Relaxed structures: P-31m PbSb2O6(10-11) on P3221 SiO2(10-10)

2 cells of PbSb2O6(10-11) on 3 of SiO2(10-10), with [1-210] along [0001]; the film is strained by +3.6% and +1.3% in the plane and −2.0% along its normal. The learned potential PET-MAD placed the film on the substrate, for up to three pairs of terminations. DFT then relaxed up to 6 Å on each side of the interface, with the rest of the substrate held and the rest of the film rigid, and the same atoms of each slab alone.

The interface (162 O, 12 Pb, 24 Sb and 45 Si atoms), relaxed in r2SCAN+rVV10:
243
Lattice="0 5.3827 0 -14.622 0 0 0 0 56" pbc="T T F"
O -10.149 4.505 7.25
O -5.275 4.505 7.25
O -0.401 4.505 7.25
Si -9.779 3.753 8.501
Si -4.905 3.753 8.501
Si -0.031 3.753 8.501
O -10.487 2.419 9.043
O -5.613 2.419 9.043
O -0.739 2.419 9.043
O -13.547 4.196 9.597
O -8.673 4.196 9.597
O -3.799 4.196 9.597
O -12.494 1.178 10.187
O -7.62 1.178 10.187
O -2.746 1.178 10.187
Si -11.027 1.794 10.433
Si -6.153 1.794 10.433
Si -1.279 1.794 10.433
Si -13.462 5.38 10.709
Si -8.588 5.38 10.709
Si -3.714 5.38 10.709
O -10.067 0.599 10.939
O -5.193 0.599 10.939
O -0.319 0.599 10.939
O -11.06 2.972 11.535
O -6.186 2.972 11.535
O -1.312 2.972 11.535
O -12.926 4.76 12.092
O -8.052 4.76 12.092
O -3.178 4.76 12.092
Si -12.003 3.579 12.695
Si -7.129 3.579 12.695
Si -2.255 3.579 12.695
O -12.946 2.396 13.26
O -8.072 2.396 13.26
O -3.198 2.396 13.26
O -11.078 4.193 13.86
O -6.204 4.193 13.86
O -1.33 4.193 13.86
O -10.093 1.19 14.429
O -5.219 1.19 14.429
O -0.345 1.19 14.429
Si -13.49 1.794 14.655
Si -8.616 1.794 14.655
Si -3.742 1.794 14.655
Si -11.053 0 14.955
Si -6.179 0 14.955
Si -1.305 0 14.955
O -12.53 0.604 15.18
O -7.656 0.604 15.18
O -2.782 0.604 15.18
O -13.515 2.984 15.749
O -8.641 2.984 15.749
O -3.767 2.984 15.749
O -10.51 4.779 16.347
O -5.636 4.779 16.347
O -0.762 4.779 16.347
Si -14.449 3.588 16.915
Si -9.575 3.588 16.915
Si -4.701 3.588 16.915
O -10.51 2.398 17.483
O -5.636 2.398 17.483
O -0.762 2.398 17.483
O -13.515 4.193 18.081
O -8.641 4.193 18.081
O -3.767 4.193 18.081
O -12.53 1.19 18.65
O -7.656 1.19 18.65
O -2.782 1.19 18.65
Si -11.053 1.794 18.875
Si -6.179 1.794 18.875
Si -1.305 1.794 18.875
Si -13.49 0 19.176
Si -8.616 0 19.176
Si -3.742 0 19.176
O -10.093 0.604 19.401
O -5.219 0.604 19.401
O -0.345 0.604 19.401
O -11.078 2.984 19.97
O -6.204 2.984 19.97
O -1.33 2.984 19.97
O -12.947 4.779 20.568
O -8.073 4.779 20.568
O -3.199 4.779 20.568
Si -12.012 3.588 21.136
Si -7.138 3.588 21.136
Si -2.264 3.588 21.136
O -12.947 2.398 21.704
O -8.073 2.398 21.704
O -3.199 2.398 21.704
O -11.078 4.193 22.302
O -6.204 4.193 22.302
O -1.33 4.193 22.302
O -10.093 1.19 22.871
O -5.219 1.19 22.871
O -0.345 1.19 22.871
Si -13.49 1.794 23.097
Si -8.616 1.794 23.097
Si -3.742 1.794 23.097
Si -11.057 0.005 23.394
Si -1.311 0.02 23.372
Si -6.153 5.366 23.422
O -12.538 0.607 23.636
O -7.63 0.609 23.619
O -2.799 0.58 23.587
O -13.429 3.077 24.074
O -8.75 2.91 24.261
O -3.83 2.876 24.308
O -10.513 4.804 24.791
O -5.559 4.751 24.809
O -0.71 4.878 24.763
Si -14.449 3.606 25.189
O -0.862 2.384 25.399
Si -9.748 3.512 25.39
Si -4.609 3.626 25.512
O -10.863 2.452 25.909
O -5.496 2.685 26.49
O -13.632 3.956 26.518
O -3.512 4.269 26.529
O -8.79 4.038 26.595
O -7.295 0.909 26.667
O -2.782 1.338 26.774
Si -1.281 1.897 26.863
Si -8.474 0.025 27.369
O -12.278 0.53 27.404
O -0.268 0.777 27.38
Si -11.158 1.733 27.356
Si -6.089 1.591 27.515
Si -3.43 0.112 27.57
O -9.765 0.933 27.622
Si -13.663 5.133 27.624
O -1.296 3.199 27.801
O -4.946 0.503 27.976
O -11.586 2.736 28.507
O -7.84 5.213 28.854
O -6.561 2.19 28.985
O -2.539 5.303 28.985
O -14.011 4.56 29.129
O -9.127 2.962 29.578
Sb -1.167 3.813 29.59
Sb -8.079 1.386 30.068
O -2.9 2.817 30.061
Pb -12.072 1.646 30.366
O -0.452 2.184 30.448
O -9.792 0.456 30.59
Pb -5.367 3.999 30.656
Sb -2.138 1.23 30.901
Sb -9.045 4.09 31.179
O -1.216 4.922 31.216
O -7.379 5.303 31.306
O -3.93 0.55 31.461
O -10.922 3.33 31.534
O -7.752 2.577 31.661
O -12.214 0.175 32.814
O -2.117 1.805 32.805
O -4.873 2.905 32.773
O -9.334 4.517 33.099
Sb -3.935 1.205 33.363
Sb -11.221 3.923 33.385
O -12.962 2.902 33.637
O -5.634 0.213 33.668
Pb -8.037 1.197 33.862
Pb -0.646 3.9 33.919
O -3.221 4.928 34.22
O -10.558 2.246 34.254
Sb -12.235 1.22 34.493
Sb -4.924 3.911 34.493
O -14.096 0.569 34.897
O -6.785 3.26 34.897
O -3.948 2.249 35.065
O -11.259 4.94 35.065
O -7.979 0.177 36.208
O -0.668 2.868 36.208
O -12.452 1.858 36.374
O -5.141 4.55 36.374
Sb -14.312 1.206 36.778
Sb -7.001 3.898 36.778
O -1.408 0.195 37.033
O -8.719 2.887 37.033
Pb -3.862 1.21 37.345
Pb -11.173 3.902 37.345
O -6.315 2.233 37.663
O -13.626 4.924 37.663
Sb -8.032 1.22 37.913
Sb -0.721 3.911 37.913
O -9.894 0.569 38.317
O -2.583 3.26 38.317
O -14.368 2.249 38.485
O -7.057 4.94 38.485
O -3.776 0.177 39.628
O -11.087 2.868 39.628
O -8.249 1.858 39.795
O -0.938 4.55 39.795
Sb -10.11 1.206 40.199
Sb -2.799 3.898 40.199
O -11.828 0.195 40.453
O -4.517 2.887 40.453
Pb -14.281 1.21 40.765
Pb -6.97 3.902 40.765
O -2.113 2.233 41.083
O -9.424 4.924 41.083
Sb -3.83 1.22 41.334
Sb -11.141 3.911 41.334
O -5.691 0.569 41.738
O -13.003 3.26 41.738
O -10.166 2.249 41.905
O -2.855 4.94 41.905
O -14.196 0.177 43.049
O -6.885 2.868 43.049
O -4.047 1.858 43.215
O -11.358 4.55 43.215
Sb -5.907 1.206 43.619
Sb -13.218 3.898 43.619
O -7.625 0.195 43.873
O -0.314 2.887 43.873
Pb -10.017 1.219 44.131
Pb -2.705 3.91 44.131
O -12.537 2.224 44.491
O -5.226 4.915 44.491
Sb -14.245 1.221 44.776
Sb -6.934 3.912 44.776
O -1.446 0.506 45.183
O -8.757 3.198 45.183
O -5.943 2.231 45.361
O -13.254 4.922 45.361
O -9.96 0.12 46.285
O -2.649 2.811 46.285
O -14.443 1.825 46.661
O -7.132 4.516 46.661
Sb -1.679 1.201 47.065
Sb -8.99 3.892 47.065
O -3.468 0.246 47.197
O -10.779 2.938 47.197
Pb -5.645 1.451 47.616
Pb -12.956 4.143 47.616
Sb -10.165 1.151 47.939
Sb -2.854 3.842 47.939
O -8.473 2.204 47.996
O -1.162 4.895 47.996
O -11.895 0.671 48.493
O -4.584 3.362 48.493
O -1.869 2.29 48.69
O -9.18 4.981 48.69

The strained slab of P-31m PbSb2O6(10-11) alone (72 O, 12 Pb and 24 Sb atoms), relaxed in r2SCAN+rVV10:
108
Lattice="0 5.3827 0 -14.622 0 0 0 0 33.6" pbc="T T F"
O -1.629 0.142 7.192
O -8.94 2.833 7.193
O -6.238 1.771 7.4
O -13.55 4.463 7.4
O -9.649 0.227 7.876
Sb -7.965 1.282 7.943
O -2.339 2.918 7.875
Sb -0.655 3.974 7.943
Pb -12.491 0.977 8.254
Pb -5.178 3.668 8.253
O -0.038 2.189 8.684
O -7.349 4.88 8.684
Sb -1.823 1.235 8.809
Sb -9.134 3.926 8.81
O -3.682 0.62 9.203
O -10.992 3.311 9.203
O -8.169 2.309 9.592
O -0.858 5.001 9.591
O -12.188 0.196 10.505
O -4.877 2.887 10.505
O -2.061 1.925 10.685
O -9.373 4.617 10.685
Sb -3.885 1.21 11.085
Sb -11.196 3.901 11.085
O -5.587 0.202 11.365
O -12.898 2.893 11.365
Pb -8.111 1.206 11.741
Pb -0.8 3.897 11.74
O -10.504 2.238 11.984
O -3.193 4.929 11.984
Sb -12.217 1.222 12.237
Sb -4.906 3.913 12.237
O -14.078 0.571 12.641
O -6.767 3.263 12.641
O -3.93 2.251 12.808
O -11.241 4.943 12.808
O -7.961 0.179 13.952
O -0.65 2.871 13.952
O -12.434 1.861 14.118
O -5.123 4.552 14.118
Sb -14.294 1.209 14.522
Sb -6.983 3.9 14.522
O -1.39 0.198 14.776
O -8.701 2.889 14.776
Pb -3.844 1.212 15.089
Pb -11.155 3.904 15.089
O -6.297 2.235 15.407
O -13.608 4.926 15.407
Sb -8.014 1.222 15.657
Sb -0.703 3.913 15.657
O -9.876 0.571 16.061
O -2.565 3.263 16.061
O -14.35 2.251 16.229
O -7.039 4.943 16.229
O -3.758 0.179 17.372
O -11.069 2.871 17.372
O -8.232 1.861 17.538
O -0.921 4.552 17.538
Sb -10.092 1.209 17.942
Sb -2.781 3.9 17.942
O -11.81 0.198 18.197
O -4.499 2.889 18.197
Pb -14.264 1.212 18.509
Pb -6.952 3.904 18.509
O -2.095 2.235 18.827
O -9.406 4.926 18.827
Sb -3.812 1.222 19.078
Sb -11.123 3.913 19.078
O -5.674 0.571 19.482
O -12.985 3.263 19.482
O -10.148 2.251 19.649
O -2.837 4.943 19.649
O -14.178 0.179 20.793
O -6.867 2.871 20.793
O -4.029 1.861 20.959
O -11.34 4.552 20.959
Sb -5.889 1.209 21.363
Sb -13.201 3.9 21.363
O -7.607 0.198 21.617
O -0.296 2.889 21.617
Pb -9.999 1.221 21.874
Pb -2.688 3.913 21.874
O -12.519 2.226 22.235
O -5.208 4.918 22.235
Sb -14.227 1.223 22.52
Sb -6.916 3.914 22.52
O -1.429 0.509 22.927
O -8.74 3.2 22.927
O -5.925 2.233 23.104
O -13.236 4.924 23.104
O -9.942 0.122 24.029
O -2.631 2.814 24.029
O -14.425 1.827 24.404
O -7.114 4.519 24.404
Sb -1.661 1.203 24.809
Sb -8.972 3.894 24.809
O -3.45 0.249 24.941
O -10.761 2.94 24.941
Pb -5.627 1.454 25.36
Pb -12.938 4.145 25.36
Sb -10.147 1.153 25.682
O -8.455 2.206 25.74
Sb -2.836 3.844 25.682
O -1.144 4.897 25.74
O -11.877 0.673 26.237
O -4.566 3.365 26.237
O -1.851 2.292 26.434
O -9.162 4.984 26.434

The interface (162 O, 12 Pb, 24 Sb and 45 Si atoms), relaxed in r2SCAN+rVV10:
243
Lattice="0 5.3827 0 -14.622 0 0 0 0 53.76" pbc="T T F"
O -13.638 3.945 6.606
O -8.764 3.945 6.606
O -3.89 3.945 6.606
O -11.87 0.761 6.845
O -6.996 0.761 6.845
O -2.122 0.761 6.845
Si -13.154 5.165 7.396
Si -8.28 5.165 7.396
Si -3.406 5.165 7.396
Si -10.784 1.584 7.614
Si -5.91 1.584 7.614
Si -1.036 1.584 7.614
O -14.216 1.032 7.702
O -9.342 1.032 7.702
O -4.468 1.032 7.702
O -11.064 2.802 8.558
O -6.19 2.802 8.558
O -1.316 2.802 8.558
O -12.652 4.863 8.96
O -7.778 4.863 8.96
O -2.904 4.863 8.96
Si -11.986 3.586 9.655
Si -7.112 3.586 9.655
Si -2.238 3.586 9.655
O -12.996 2.469 10.23
O -8.122 2.469 10.23
O -3.248 2.469 10.23
O -11.05 4.16 10.842
O -6.176 4.16 10.842
O -1.302 4.16 10.842
O -10.09 1.18 11.365
O -5.216 1.18 11.365
O -0.342 1.18 11.365
Si -13.493 1.802 11.61
Si -8.619 1.802 11.61
Si -3.745 1.802 11.61
Si -11.053 0 11.911
Si -6.179 0 11.911
Si -1.305 0 11.911
O -12.53 0.604 12.136
O -7.656 0.604 12.136
O -2.782 0.604 12.136
O -13.515 2.984 12.705
O -8.641 2.984 12.705
O -3.767 2.984 12.705
O -10.51 4.779 13.303
O -5.636 4.779 13.303
O -0.762 4.779 13.303
Si -14.449 3.588 13.871
Si -9.575 3.588 13.871
Si -4.701 3.588 13.871
O -10.51 2.398 14.439
O -5.636 2.398 14.439
O -0.762 2.398 14.439
O -13.515 4.193 15.037
O -8.641 4.193 15.037
O -3.767 4.193 15.037
O -12.53 1.19 15.605
O -7.656 1.19 15.605
O -2.782 1.19 15.605
Si -11.053 1.794 15.831
Si -6.179 1.794 15.831
Si -1.305 1.794 15.831
Si -13.49 0 16.131
Si -8.616 0 16.131
Si -3.742 0 16.131
O -10.093 0.604 16.357
O -5.219 0.604 16.357
O -0.345 0.604 16.357
O -11.078 2.984 16.926
O -6.204 2.984 16.926
O -1.33 2.984 16.926
O -12.947 4.779 17.524
O -8.073 4.779 17.524
O -3.199 4.779 17.524
Si -12.012 3.588 18.092
Si -7.138 3.588 18.092
Si -2.264 3.588 18.092
O -12.947 2.398 18.66
O -8.073 2.398 18.66
O -3.199 2.398 18.66
O -11.078 4.193 19.258
O -6.204 4.193 19.258
O -1.33 4.193 19.258
O -10.093 1.19 19.826
O -5.219 1.19 19.826
O -0.345 1.19 19.826
Si -13.49 1.794 20.052
Si -8.616 1.794 20.052
Si -3.742 1.794 20.052
Si -11.053 0 20.352
Si -6.179 0 20.352
Si -1.305 0 20.352
O -12.53 0.604 20.578
O -7.656 0.604 20.578
O -2.782 0.604 20.578
O -13.515 2.984 21.147
O -8.641 2.984 21.147
O -3.767 2.984 21.147
O -10.464 4.808 21.729
O -5.641 4.773 21.746
O -0.775 4.762 21.747
Si -14.464 3.565 22.309
Si -9.606 3.569 22.312
Si -4.7 3.592 22.312
O -10.662 2.39 22.675
O -0.762 2.349 22.863
O -5.631 2.416 22.939
O -3.718 4.252 23.413
O -13.581 4.153 23.524
O -8.768 3.998 23.625
O -7.588 0.762 23.826
O -12.746 1.236 23.853
Si -11.218 1.72 24.022
O -2.754 1.267 24.147
Si -6.262 1.605 24.179
O -10.383 0.382 24.345
Si -1.249 1.837 24.309
Si -3.706 0.023 24.541
Si -13.525 0.01 24.557
Si -8.826 5.371 24.644
O -5.184 0.584 24.809
O -0.374 0.603 24.904
O -11.159 2.837 25.2
O -1.144 3.13 25.311
O -6.628 2.685 25.377
O -8.778 1.231 25.919
O -3.218 4.696 25.907
O -12.784 4.871 25.909
O -8.715 4.199 26.036
Si -8.058 2.631 26.105
Si -12.064 3.472 26.38
Si -2.135 3.652 26.472
O -2.877 2.315 27.009
O -13.137 2.475 26.977
O -11.026 3.857 27.618
O -1.522 4.556 27.749
O -8.029 2.747 27.776
Sb -9.274 4.393 28.134
O -4.326 0.556 28.454
O -7.612 5.345 28.543
Sb -2.596 1.21 28.592
Pb -12.958 1.219 28.738
O -0.747 2 28.771
Pb -5.249 3.988 28.84
O -10.042 0.677 28.865
Sb -8.389 1.572 29.458
Sb -1.27 3.752 29.615
O -3.022 2.822 29.694
O -9.342 3.286 29.812
O -14.033 4.399 29.819
O -6.596 2.109 30.007
O -2.114 0.061 30.14
O -12.764 2.282 31.172
O -5.555 4.963 31.154
O -8.363 0.789 31.299
O -0.958 3.241 31.496
Sb -13.728 3.938 31.749
Sb -6.456 1.286 31.79
O -12.024 4.966 32.008
O -4.739 2.252 32.094
Pb -9.604 3.992 32.32
Pb -2.29 1.271 32.353
O -14.427 0.231 32.603
O -7.145 2.938 32.709
Sb -12.742 1.259 32.887
Sb -5.431 3.95 32.887
O -10.881 1.909 33.291
O -3.57 4.601 33.291
O -6.407 0.229 33.459
O -13.717 2.921 33.459
O -2.376 2.301 34.602
O -9.687 4.993 34.602
O -12.525 0.62 34.768
O -5.214 3.312 34.768
Sb -10.665 1.272 35.172
Sb -3.354 3.963 35.172
O -8.947 2.283 35.427
O -1.636 4.974 35.427
Pb -6.493 1.268 35.739
Pb -13.804 3.96 35.739
O -4.04 0.246 36.057
O -11.351 2.937 36.057
Sb -2.322 1.259 36.308
Sb -9.633 3.95 36.308
O -0.461 1.909 36.712
O -7.772 4.601 36.712
O -10.609 0.229 36.879
O -3.298 2.921 36.879
O -6.579 2.301 38.023
O -13.89 4.993 38.023
O -2.105 0.62 38.189
O -9.416 3.312 38.189
Sb -0.245 1.272 38.593
Sb -7.556 3.963 38.593
O -13.149 2.283 38.847
O -5.838 4.974 38.847
Pb -10.695 1.268 39.159
Pb -3.384 3.96 39.159
O -8.242 0.246 39.477
O -0.931 2.937 39.477
Sb -6.525 1.259 39.728
Sb -13.836 3.95 39.728
O -4.663 1.909 40.132
O -11.974 4.601 40.132
O -0.189 0.229 40.3
O -7.5 2.921 40.3
O -10.781 2.301 41.443
O -3.47 4.993 41.443
O -6.308 0.62 41.609
O -13.619 3.312 41.609
Sb -4.447 1.272 42.013
Sb -11.758 3.963 42.013
O -2.729 2.283 42.268
O -10.04 4.974 42.268
Pb -0.338 1.259 42.525
Pb -7.649 3.951 42.525
O -12.44 0.254 42.885
O -5.128 2.946 42.885
Sb -10.732 1.258 43.17
Sb -3.421 3.949 43.17
O -8.908 1.972 43.577
O -1.597 4.663 43.577
O -4.412 0.248 43.755
O -11.723 2.939 43.755
O -0.395 2.358 44.679
O -7.706 5.05 44.679
O -10.534 0.653 45.055
O -3.223 3.345 45.055
Sb -8.676 1.278 45.459
Sb -1.365 3.969 45.459
O -6.887 2.232 45.591
O -14.198 4.923 45.591
Pb -4.71 1.027 46.01
Pb -12.021 3.719 46.01
Sb -0.19 1.328 46.333
Sb -7.501 4.019 46.333
O -1.882 0.275 46.39
O -9.193 2.966 46.39
O -13.082 1.808 46.887
O -5.771 4.499 46.887
O -8.486 0.188 47.085
O -1.175 2.88 47.085
